Relaxed point defects in In5Te3P3 (Pc)

Each is one defect in a periodic cell, named by the atoms that it adds and removes. Nearby atoms may have rearranged, and its site needn't be the most stable one. Unless it was free, the lattice is the bulk crystal's, which may come from another functional.

In in place of one P atom (In31P17Te18, charge -2), loosely relaxed in r2SCAN+rVV10:
66
Lattice="9.801 0 -6.9226 0 12.8326 0 2.4798 0 13.8863" pbc="T T T"
In 9.768 9.512 -6.808
Te 8.69 11.858 -5.864
In 4.979 1.188 -3.452
In 4.918 5.368 -3.463
In 8.64 7.379 -3.531
In 8.561 3.278 -3.366
Te 7.507 9.839 -2.729
P 7.343 5.398 -2.61
Te 7.457 0.969 -2.353
In 3.748 3.24 -0.121
In 7.389 5.461 -0.052
In 10.953 3.309 -0.003
In 3.748 7.497 -0.047
In 7.398 9.595 0.091
In 3.718 11.608 0.135
Te 2.181 1.021 0.758
Te 9.535 1.023 0.83
Te 6.44 2.941 0.757
P 6.195 7.508 0.839
P 2.432 9.543 0.833
In 2.468 5.352 0.892
P 9.789 5.41 0.865
P 9.836 9.556 0.89
Te 6.244 11.866 1.105
In 9.805 5.369 3.428
In 6.175 7.387 3.393
In 2.379 9.463 3.375
In 9.775 9.49 3.431
In 6.096 3.314 3.529
In 2.49 1.248 3.551
In 9.873 1.235 3.622
In 2.48 5.36 3.565
Te 5.033 9.835 4.222
Te 8.304 11.763 4.239
P 8.553 3.324 4.329
P 8.571 7.434 4.344
Te 0.966 11.759 4.262
P 1.189 3.293 4.403
P 4.934 5.415 4.401
P 1.208 7.447 4.411
Te 5.014 0.994 4.534
In 8.502 3.333 6.881
In 12.26 5.432 6.864
In 5.002 5.457 6.927
In 8.575 7.487 6.929
In 1.248 7.483 6.961
In 4.86 9.55 7.023
In 8.661 11.622 7.029
In 1.341 11.625 7.054
Te 7.034 1.035 7.655
Te 3.824 3.018 7.72
Te 11.109 2.959 7.719
P 7.325 9.555 7.735
P 7.381 5.41 7.844
P 3.679 7.434 7.813
P 10.959 7.434 7.797
Te 3.835 11.865 8.064
In 7.339 9.514 10.276
In 3.765 7.368 10.379
In 3.695 3.303 10.536
P 6.186 3.255 11.191
P 2.397 5.396 11.212
P 6.187 7.481 11.233
Te 2.625 9.822 11.191
Te 5.889 11.758 11.199
Te 2.593 0.976 11.507

In in place of one P atom (In31P17Te18, charge -1, atomic moments summing to 0.6 μB), relaxed in r2SCAN+rVV10:
66
Lattice="9.801 0 -6.9226 0 12.8326 0 2.4798 0 13.8863" pbc="T T T"
In 9.753 9.54 -6.817
Te 8.696 11.877 -5.815
In 4.931 5.348 -3.482
In 8.64 7.378 -3.528
In 4.986 1.175 -3.448
In 8.564 3.278 -3.362
Te 7.502 9.837 -2.727
P 7.345 5.396 -2.612
Te 7.464 0.962 -2.354
In 3.824 3.261 -0.154
In 7.403 5.441 -0.058
In 3.753 7.534 -0.122
In 10.957 3.305 0.005
In 7.367 9.573 0.085
In 3.716 11.604 0.129
Te 9.538 1.012 0.825
Te 2.193 1.061 0.755
Te 6.464 2.923 0.766
P 6.148 7.457 0.842
P 2.42 9.508 0.845
In 2.449 5.321 0.919
P 9.793 5.409 0.868
P 9.807 9.544 0.889
Te 6.241 11.854 1.105
In 9.792 5.367 3.43
In 6.163 7.384 3.41
In 2.384 9.455 3.4
In 9.765 9.496 3.43
In 6.095 3.304 3.543
In 2.493 1.244 3.564
In 9.875 1.23 3.616
In 2.484 5.364 3.604
Te 5.036 9.84 4.22
Te 8.304 11.764 4.249
P 8.557 3.317 4.328
P 8.565 7.437 4.337
Te 0.963 11.753 4.257
P 1.19 3.291 4.407
P 4.936 5.405 4.412
P 1.202 7.444 4.42
Te 5.016 0.979 4.535
In 12.245 5.524 6.829
In 8.539 3.342 6.876
In 5.001 5.448 6.939
In 8.558 7.492 6.919
In 1.247 7.484 6.969
In 4.868 9.561 7.023
In 8.673 11.631 7.034
In 1.333 11.61 7.052
Te 7.058 1.053 7.656
Te 3.828 3.008 7.725
Te 11.17 3.009 7.716
P 7.39 5.406 7.835
P 3.683 7.441 7.8
P 10.94 7.473 7.802
P 7.331 9.562 7.752
Te 3.826 11.866 8.066
In 7.336 9.518 10.29
In 3.735 7.378 10.358
In 3.688 3.291 10.536
P 6.186 3.248 11.176
P 2.394 5.396 11.194
P 6.168 7.453 11.203
Te 2.618 9.834 11.186
Te 5.878 11.755 11.202
Te 2.589 0.97 11.518

In in place of one Te atom (In31P18Te17, charge +1), relaxed in r2SCAN+rVV10:
66
Lattice="9.801 0 -6.9226 0 12.8326 0 2.4798 0 13.8863" pbc="T T T"
In 9.755 9.566 -6.855
Te 8.718 11.883 -5.828
In 8.599 7.441 -3.486
In 4.929 1.231 -3.392
In 8.576 3.26 -3.4
P 7.36 5.386 -2.661
P 3.686 7.442 -2.601
Te 7.463 0.93 -2.45
Te 7.484 9.872 -2.52
In 10.924 3.306 -0.062
In 3.589 3.39 -0.106
In 7.423 5.503 -0.114
In 3.699 7.525 -0.015
In 3.686 11.801 0.239
In 7.408 9.716 0.372
Te 1.994 1.218 0.725
Te 6.277 3.009 0.656
Te 9.46 0.999 0.787
P 2.448 5.461 0.846
P 6.147 7.486 0.831
P 2.409 9.575 0.799
P 9.803 5.396 0.868
P 9.903 9.478 0.867
In 5.958 11.722 1.88
In 2.336 9.462 3.326
In 6.186 3.275 3.447
In 2.465 5.355 3.419
In 6.218 7.262 3.362
In 9.852 9.412 3.403
In 2.496 1.199 3.493
In 9.857 5.358 3.459
In 9.9 1.21 3.572
Te 5.186 0.742 4.165
Te 5.029 9.713 4.157
P 1.24 3.285 4.312
P 8.595 3.296 4.307
P 4.896 5.305 4.297
P 1.216 7.406 4.319
Te 8.418 11.696 4.276
Te 0.965 11.755 4.253
P 8.59 7.406 4.353
In 8.528 3.355 6.867
In 4.979 5.445 6.859
In 1.305 7.424 6.893
In 8.609 7.473 6.943
In 4.945 9.632 7.075
In 1.335 11.597 7.055
In 8.67 11.644 7.124
Te 3.805 3.002 7.64
Te 7.05 1.086 7.675
Te 11.182 3.038 7.67
P 3.733 7.468 7.738
P 7.358 5.411 7.804
P 11.02 7.47 7.825
P 7.385 9.542 7.842
Te 3.851 11.946 7.994
In 3.786 7.387 10.317
In 7.405 5.386 10.389
In 7.342 9.533 10.414
In 3.682 3.271 10.481
P 6.134 3.336 11.228
P 2.482 5.402 11.232
Te 2.672 9.833 11.153
Te 5.887 11.794 11.289
Te 2.616 0.943 11.453
In 2.521 5.498 13.808

In in place of one Te atom (In31P18Te17, charge +3), loosely relaxed in r2SCAN+rVV10:
66
Lattice="9.801 0 -6.9226 0 12.8326 0 2.4798 0 13.8863" pbc="T T T"
Te 8.639 11.894 -5.916
In 8.624 7.391 -3.589
In 4.955 1.241 -3.37
In 8.534 3.287 -3.414
Te 7.531 9.941 -2.792
P 7.329 5.415 -2.664
Te 7.47 0.958 -2.396
In 3.605 3.369 -0.114
In 10.936 3.358 -0.085
In 7.418 5.416 -0.116
In 3.646 7.478 -0.059
In 7.555 9.198 -0.126
In 0.009 9.613 0.019
In 3.97 11.647 0.298
Te 6.27 2.955 0.708
Te 2.23 1.029 0.755
Te 9.466 1.048 0.765
P 2.435 5.417 0.84
P 6.085 7.407 0.833
P 9.854 9.547 0.845
P 2.49 9.58 0.83
P 9.786 5.418 0.868
In 5.916 11.994 2.489
In 2.466 5.376 3.411
In 6.245 7.321 3.387
In 9.813 9.398 3.382
In 2.326 9.464 3.354
In 2.413 1.251 3.547
In 9.946 1.291 3.524
In 6.165 3.344 3.486
In 9.861 5.352 3.454
Te 8.383 11.758 4.149
Te 4.997 9.717 4.239
Te 0.948 11.764 4.239
P 1.188 3.344 4.294
P 8.586 3.308 4.318
P 4.889 5.385 4.295
P 1.194 7.414 4.313
P 8.603 7.405 4.351
Te 5.021 0.972 4.537
In 8.575 3.327 6.875
In 4.989 5.459 6.861
In 1.279 7.442 6.884
In 8.636 7.467 6.937
In 1.337 11.667 7.033
In 4.879 9.617 7.13
In 8.556 11.639 7.088
Te 3.8 3.02 7.643
Te 7.037 1.098 7.713
Te 11.237 2.98 7.681
P 11.079 7.481 7.747
P 7.387 5.4 7.788
P 3.692 7.454 7.754
P 7.339 9.517 7.787
Te 3.841 11.953 8.055
In 3.749 7.386 10.323
In 7.315 9.496 10.344
In 7.384 5.369 10.367
In 3.681 3.253 10.478
Te 2.645 9.868 11.102
P 6.128 3.321 11.229
P 2.479 5.383 11.222
P 6.148 7.432 11.256
Te 5.989 11.762 11.401
Te 2.611 0.948 11.513
In 2.519 5.446 13.782

In in place of one Te atom (In31P18Te17, charge +5), relaxed in r2SCAN+rVV10:
66
Lattice="9.801 0 -6.9226 0 12.8326 0 2.4798 0 13.8863" pbc="T T T"
P 8.572 7.476 -6.033
Te 8.63 3.192 -5.936
Te 8.646 11.735 -5.633
In 4.957 5.38 -3.471
In 8.678 7.374 -3.478
In 4.925 1.151 -3.331
In 8.563 3.226 -3.048
P 7.361 5.403 -2.566
P 3.658 7.391 -2.555
Te 7.477 9.811 -2.603
Te 7.449 0.733 -2.319
In 3.815 3.747 -0.172
In 0.088 5.537 -0.059
In 3.785 11.353 -0.086
In 7.504 5.706 -0.043
In 3.739 7.501 0.009
In 0.022 9.516 0.043
In 7.358 9.715 0.235
In 0.657 0.986 0.456
Te 6.37 3.212 0.7
Te 6.176 12.506 0.77
P 9.864 5.409 0.888
P 6.128 7.588 0.946
P 2.437 9.517 0.943
P 9.821 9.603 0.919
Te 9.608 1.095 0.951
P 2.435 5.468 0.961
In 2.238 1.094 3.045
Te 4.998 0.517 3.549
In 6.15 3.148 3.519
In 9.829 5.329 3.466
In 6.189 7.22 3.487
In 9.745 9.424 3.455
In 2.442 9.453 3.516
In 2.474 5.309 3.553
In 9.902 1.169 3.756
P 1.28 3.17 4.31
Te 5.111 9.674 4.265
Te 0.937 11.693 4.287
Te 8.313 11.743 4.28
P 8.584 3.254 4.368
P 4.907 5.207 4.376
P 1.251 7.39 4.397
P 8.587 7.363 4.382
In 1.234 3.319 6.881
In 8.46 3.344 6.895
In 4.977 5.456 6.938
In 1.268 7.506 6.975
In 8.64 7.465 6.95
In 4.94 9.576 7.098
In 8.599 11.643 7.062
In 1.365 11.667 7.107
Te 3.875 2.98 7.733
Te 7.064 1.081 7.753
P 3.701 7.47 7.82
P 7.404 9.522 7.834
Te 3.959 12.036 7.798
P 7.385 5.424 7.855
In 3.749 7.346 10.373
In 7.346 9.411 10.369
In 3.732 3.327 10.523
Te 2.608 9.817 11.149
Te 5.776 11.707 11.11
P 6.174 3.285 11.27
P 2.444 5.356 11.293
Te 2.779 0.858 11.484

In in place of one Te atom (In31P18Te17, charge -1), relaxed in r2SCAN+rVV10:
66
Lattice="9.801 0 -6.9226 0 12.8326 0 2.4798 0 13.8863" pbc="T T T"
In 9.814 9.509 -6.843
Te 8.785 11.863 -5.876
In 8.597 7.391 -3.512
In 4.906 1.171 -3.365
In 8.538 3.24 -3.355
P 7.341 5.365 -2.623
Te 7.468 9.791 -2.649
Te 7.438 0.901 -2.388
In 3.589 3.322 -0.077
In 10.996 3.335 -0.074
In 7.407 5.502 -0.058
In 3.714 7.486 -0.003
In 7.089 9.97 0.293
In 4.077 11.674 0.255
Te 2.095 1.11 0.716
Te 6.268 3.007 0.749
Te 9.552 1.053 0.775
P 2.454 5.417 0.84
P 6.151 7.508 0.798
P 9.712 9.486 0.784
P 2.465 9.561 0.785
P 9.821 5.4 0.861
In 6.443 12.573 1.734
In 6.189 7.348 3.33
In 9.789 9.448 3.313
In 2.358 9.458 3.31
In 2.45 5.36 3.418
In 9.833 5.365 3.447
In 2.466 1.202 3.487
In 9.875 1.222 3.581
In 6.101 3.29 3.557
Te 5.037 9.804 4.144
Te 0.937 11.74 4.227
P 1.206 3.297 4.298
P 8.563 3.311 4.32
P 4.882 5.395 4.301
P 1.21 7.41 4.32
P 8.575 7.424 4.325
Te 8.373 11.725 4.294
Te 4.987 0.958 4.553
In 8.542 3.342 6.883
In 4.983 5.47 6.861
In 1.266 7.487 6.912
In 8.618 7.466 6.912
In 4.928 9.61 6.999
In 1.289 11.526 7.03
In 8.729 11.591 7.113
Te 7.107 1.045 7.705
Te 3.865 3.018 7.668
Te 11.187 2.993 7.709
P 3.715 7.469 7.746
P 7.367 5.407 7.806
P 11.032 7.416 7.795
P 7.368 9.521 7.797
Te 3.797 11.882 8.023
In 3.771 7.389 10.316
In 7.396 5.37 10.399
In 7.324 9.509 10.362
In 3.687 3.279 10.483
P 6.141 3.308 11.248
P 2.463 5.396 11.228
Te 2.611 9.81 11.152
P 6.149 7.424 11.28
Te 5.865 11.743 11.273
Te 2.597 0.965 11.469
In 2.535 5.445 13.799

In in place of one Te atom (In31P18Te17, charge -3), loosely relaxed in r2SCAN+rVV10:
66
Lattice="9.801 0 -6.9226 0 12.8326 0 2.4798 0 13.8863" pbc="T T T"
In 9.762 9.593 -6.839
Te 8.669 11.907 -5.862
In 4.936 5.363 -3.465
In 8.612 7.368 -3.521
In 4.879 1.356 -3.358
In 8.542 3.453 -3.372
Te 7.495 9.844 -2.689
Te 7.502 0.988 -2.602
P 3.659 7.444 -2.57
P 3.639 3.391 -2.484
P 7.309 5.47 -2.495
In 10.973 3.473 -0.053
In 0.1 5.521 -0.055
In 3.712 7.447 0.048
In 11.026 7.443 0.034
In 7.306 9.458 0.114
In 6.684 1.995 0.238
In 4.141 3.375 0.213
In 7.066 4.896 0.185
In 3.655 11.692 0.182
Te 2.126 1.13 0.787
Te 9.654 1.087 0.83
P 6.147 7.332 0.832
P 2.463 5.383 0.869
P 9.694 5.448 0.878
P 2.424 9.537 0.854
P 9.781 9.537 0.874
Te 6.233 11.811 1.115
In 6.052 3.194 2.898
In 2.52 5.412 3.445
In 9.824 5.359 3.44
In 6.13 7.335 3.382
In 2.391 9.502 3.409
In 9.733 9.509 3.43
In 2.522 1.255 3.564
In 9.866 1.339 3.673
Te 5.062 9.824 4.235
P 1.199 3.36 4.316
P 8.454 3.363 4.275
P 4.948 5.288 4.27
P 8.555 7.443 4.344
Te 0.95 11.773 4.286
Te 8.307 11.816 4.277
P 1.218 7.451 4.358
Te 4.998 1.109 4.619
In 8.551 3.41 6.808
In 4.984 5.47 6.8
In 8.61 7.483 6.924
In 4.889 9.535 7.038
In 1.34 11.589 7.07
In 8.607 11.646 7.091
Te 7.067 1.138 7.715
Te 3.816 3.059 7.702
Te 11.201 3.093 7.714
P 7.358 5.437 7.826
P 3.679 7.43 7.794
P 11.028 7.486 7.794
P 7.339 9.53 7.819
Te 3.854 11.853 8.059
In 3.757 7.403 10.354
In 7.315 9.498 10.38
In 3.722 3.358 10.514
Te 2.606 9.861 11.156
Te 5.905 11.804 11.236
P 2.439 5.443 11.272
Te 2.609 1.025 11.485

In in place of one Te atom (In31P18Te17, charge +2, atomic moments summing to 0.6 μB), loosely relaxed in r2SCAN+rVV10:
66
Lattice="9.801 0 -6.9226 0 12.8326 0 2.4798 0 13.8863" pbc="T T T"
In 9.766 9.587 -6.872
Te 8.677 11.907 -5.899
In 8.604 7.436 -3.502
In 4.938 1.247 -3.392
In 8.568 3.277 -3.407
P 7.351 5.4 -2.662
Te 7.487 9.902 -2.579
Te 7.468 0.942 -2.451
In 10.929 3.338 -0.069
In 3.601 3.397 -0.115
In 7.426 5.494 -0.117
In 3.691 7.5 -0.026
In 3.74 11.722 0.238
In 7.386 9.639 0.266
Te 2.093 1.15 0.73
Te 6.279 3.004 0.663
Te 9.457 1.027 0.774
P 6.127 7.47 0.841
P 2.433 9.561 0.822
P 2.441 5.447 0.851
P 9.795 5.412 0.873
P 9.871 9.516 0.867
In 6.049 11.709 2.063
In 2.471 5.362 3.422
In 6.227 7.258 3.377
In 9.846 9.402 3.398
In 2.333 9.465 3.352
In 2.464 1.206 3.523
In 9.917 1.243 3.55
In 6.183 3.275 3.454
In 9.861 5.356 3.461
Te 5.146 0.758 4.223
Te 5.021 9.694 4.19
Te 8.408 11.714 4.213
P 1.228 3.301 4.307
P 8.593 3.299 4.311
P 4.897 5.306 4.3
P 1.21 7.409 4.322
Te 0.951 11.754 4.259
P 8.597 7.404 4.354
In 8.55 3.343 6.869
In 4.984 5.45 6.863
In 1.28 7.443 6.893
In 8.623 7.469 6.939
In 4.92 9.624 7.1
In 1.329 11.628 7.063
In 8.604 11.642 7.113
Te 3.8 3.01 7.637
Te 7.034 1.098 7.679
Te 11.211 3.024 7.673
P 3.711 7.464 7.741
P 7.373 5.407 7.8
P 11.041 7.483 7.813
P 7.367 9.526 7.824
Te 3.853 11.956 8.009
In 3.776 7.386 10.316
In 7.401 5.385 10.382
In 7.337 9.514 10.389
In 3.679 3.271 10.476
Te 2.668 9.846 11.137
P 6.129 3.335 11.225
P 2.482 5.4 11.234
P 6.16 7.439 11.279
Te 5.924 11.785 11.315
Te 2.618 0.945 11.464
In 2.521 5.491 13.804

In in place of one Te atom (In31P18Te17, charge -2, atomic moments summing to 0.6 μB), loosely relaxed in r2SCAN+rVV10:
66
Lattice="9.801 0 -6.9226 0 12.8326 0 2.4798 0 13.8863" pbc="T T T"
In 9.772 9.549 -6.828
Te 8.673 11.868 -5.871
In 8.596 7.351 -3.483
In 4.856 1.328 -3.403
In 8.552 3.431 -3.39
In 4.94 5.35 -3.427
Te 7.492 0.953 -2.659
Te 7.49 9.837 -2.685
P 3.667 7.436 -2.562
P 3.652 3.359 -2.456
P 7.316 5.425 -2.445
In 6.67 2.048 0.019
In 11.01 3.459 -0.048
In 0.122 5.491 -0.04
In 3.73 7.41 0.048
In 11.033 7.488 0.028
In 7.287 9.484 0.119
In 3.636 11.669 0.164
In 4.01 3.214 0.259
In 7.264 4.94 0.258
Te 2.046 1.076 0.792
Te 9.602 1.126 0.823
P 2.494 5.338 0.887
P 9.794 5.457 0.919
P 6.166 7.319 0.854
P 2.439 9.504 0.854
P 9.76 9.548 0.891
Te 6.215 11.878 1.095
In 6.019 3.41 2.856
In 6.141 7.379 3.408
In 2.39 9.5 3.409
In 9.744 9.507 3.447
In 2.512 5.419 3.465
In 9.853 5.365 3.486
In 2.524 1.249 3.571
In 9.829 1.345 3.668
P 8.429 3.386 4.248
Te 5.054 9.864 4.228
P 1.206 3.354 4.322
P 4.928 5.365 4.316
Te 0.958 11.78 4.286
Te 8.305 11.807 4.27
Te 5.084 1.175 4.425
P 8.566 7.443 4.366
P 1.208 7.454 4.362
In 8.508 3.408 6.793
In 4.988 5.491 6.848
In 8.618 7.474 6.947
In 4.887 9.563 7.038
In 1.295 11.605 7.079
In 8.612 11.635 7.081
Te 7.044 1.118 7.676
Te 3.851 3.059 7.713
Te 11.17 3.079 7.692
P 11.039 7.447 7.826
P 3.676 7.459 7.801
P 7.338 9.528 7.818
P 7.36 5.432 7.861
Te 3.828 11.893 8.017
In 3.763 7.403 10.361
In 7.311 9.495 10.377
In 3.724 3.325 10.539
Te 2.613 9.85 11.168
Te 5.884 11.791 11.224
P 2.472 5.43 11.287
Te 2.572 1 11.471

Te in place of one P atom (In60P35Te37, charge +1), relaxed in r2SCAN+rVV10:
132
Lattice="4.9202 -12.8326 6.95 4.9202 12.8326 6.95 -17.1616 0 6.9088" pbc="T T T"
In 2.375 -3.332 3.383
In -4.842 1.21 3.561
In 2.52 1.212 3.569
In -1.256 3.268 3.567
Te -2.304 -2.997 4.233
Te -6.44 -1.075 4.204
Te 0.915 -1.066 4.225
P 1.22 -5.403 4.333
P 1.212 3.303 4.31
Te -2.33 0.958 4.579
In -6.16 3.335 6.841
In 1.179 -9.503 6.864
In -2.418 -7.396 6.879
In -6.106 -5.366 6.9
In 1.2 -5.39 6.917
In 1.181 3.328 6.865
In -2.402 5.437 6.881
In -9.821 -3.282 7.004
In -2.481 -3.279 7.037
In 4.59 -3.272 6.951
In -13.415 -1.215 7.033
In -6.053 -1.209 7.01
In 1.234 -1.187 7.041
In 1.235 7.444 6.959
In 4.889 9.557 7.081
Te -7.661 1.079 7.638
Te 3.836 -9.831 7.71
Te -15.028 1.052 7.666
Te -0.338 1.091 7.694
Te -10.879 2.99 7.682
Te -3.518 2.988 7.703
Te 3.838 3.007 7.714
P -0.019 -7.45 7.802
P -3.691 -5.398 7.787
P 3.622 -5.442 7.81
P -7.36 -3.305 7.754
P -0.015 -3.312 7.78
P -7.33 5.397 7.785
P -0.005 5.381 7.816
P -3.677 7.434 7.786
P 3.666 7.438 7.806
P -0.004 9.521 7.785
Te -10.894 -0.975 8.042
Te -3.553 -0.971 8.059
Te 3.749 -0.94 8.069
Te 3.806 11.878 8.053
In -7.315 -7.492 10.34
In -10.99 -5.453 10.32
In -3.615 -5.453 10.343
In -7.374 -3.332 10.301
In -0.045 -3.339 10.333
In -10.97 7.374 10.342
In -3.613 7.38 10.344
In -7.378 9.491 10.314
In -0.038 9.493 10.338
In 0.028 -7.473 10.387
In 3.716 -5.442 10.378
In -7.257 1.252 10.426
In -14.675 5.351 10.369
In -7.321 5.367 10.368
In 0.027 5.356 10.397
In 3.732 7.383 10.367
In -3.686 -9.562 10.498
In 0.083 1.208 10.5
In -11.045 3.274 10.483
In -3.685 3.276 10.506
In 3.664 3.28 10.518
In 7.316 -3.326 10.632
Te -12.117 -2.983 11.115
Te -8.873 -1.045 11.084
P -8.585 -9.528 11.23
P -1.223 -9.528 11.244
P -12.27 -7.44 11.229
P -4.905 -7.443 11.249
P -8.564 -5.416 11.203
Te -4.73 -2.984 11.155
Te 2.609 -2.996 11.184
Te -1.515 -1.072 11.16
Te 5.816 -1.037 11.203
P -8.581 3.313 11.226
P -1.222 3.296 11.249
P -12.261 5.391 11.243
Te -4.729 9.837 11.155
P 2.449 -7.448 11.27
P -1.214 -5.408 11.269
P 6.122 -5.447 11.318
P 6.132 3.309 11.259
P -4.905 5.393 11.251
P 2.447 5.392 11.271
P -8.566 7.432 11.252
P -1.213 7.424 11.268
Te -4.769 -11.869 11.515
Te -12.131 0.97 11.503
Te -4.779 0.965 11.515
Te 2.595 0.963 11.524
In -8.615 -9.539 13.783
In -12.204 -7.393 13.781
In -4.798 -7.411 13.806
In -8.42 -5.569 13.751
In -8.272 -0.89 13.817
In -1.251 3.326 13.797
In -8.613 3.387 13.778
In -4.834 5.448 13.807
In -12.203 5.454 13.804
In -8.545 7.476 13.837
In -1.172 -5.37 13.853
In -4.877 -3.284 13.946
In 2.45 -3.277 13.993
In -1.13 -1.209 13.968
In 6.198 -1.195 14.027
Te -10.097 1.117 14.607
Te -2.736 1.072 14.62
Te -5.967 3.002 14.626
Te 1.395 2.987 14.644
P -9.801 -7.471 14.725
P -6.072 -5.41 14.726
P -2.425 -3.311 14.712
Te -9.793 -3.247 14.684
Te 4.604 1.081 14.653
P -9.802 5.428 14.726
P -2.429 5.396 14.717
P -6.123 7.44 14.713
P -9.805 9.526 14.7
Te 1.378 -0.963 14.999
Te -5.897 -0.995 15.093
In -9.776 5.367 17.31
In -9.707 1.227 17.432
In -2.35 1.219 17.425
In -6.128 3.275 17.43
Te -7.154 -2.994 18.129
Te -3.922 -1.078 18.119
Te -7.201 0.961 18.448
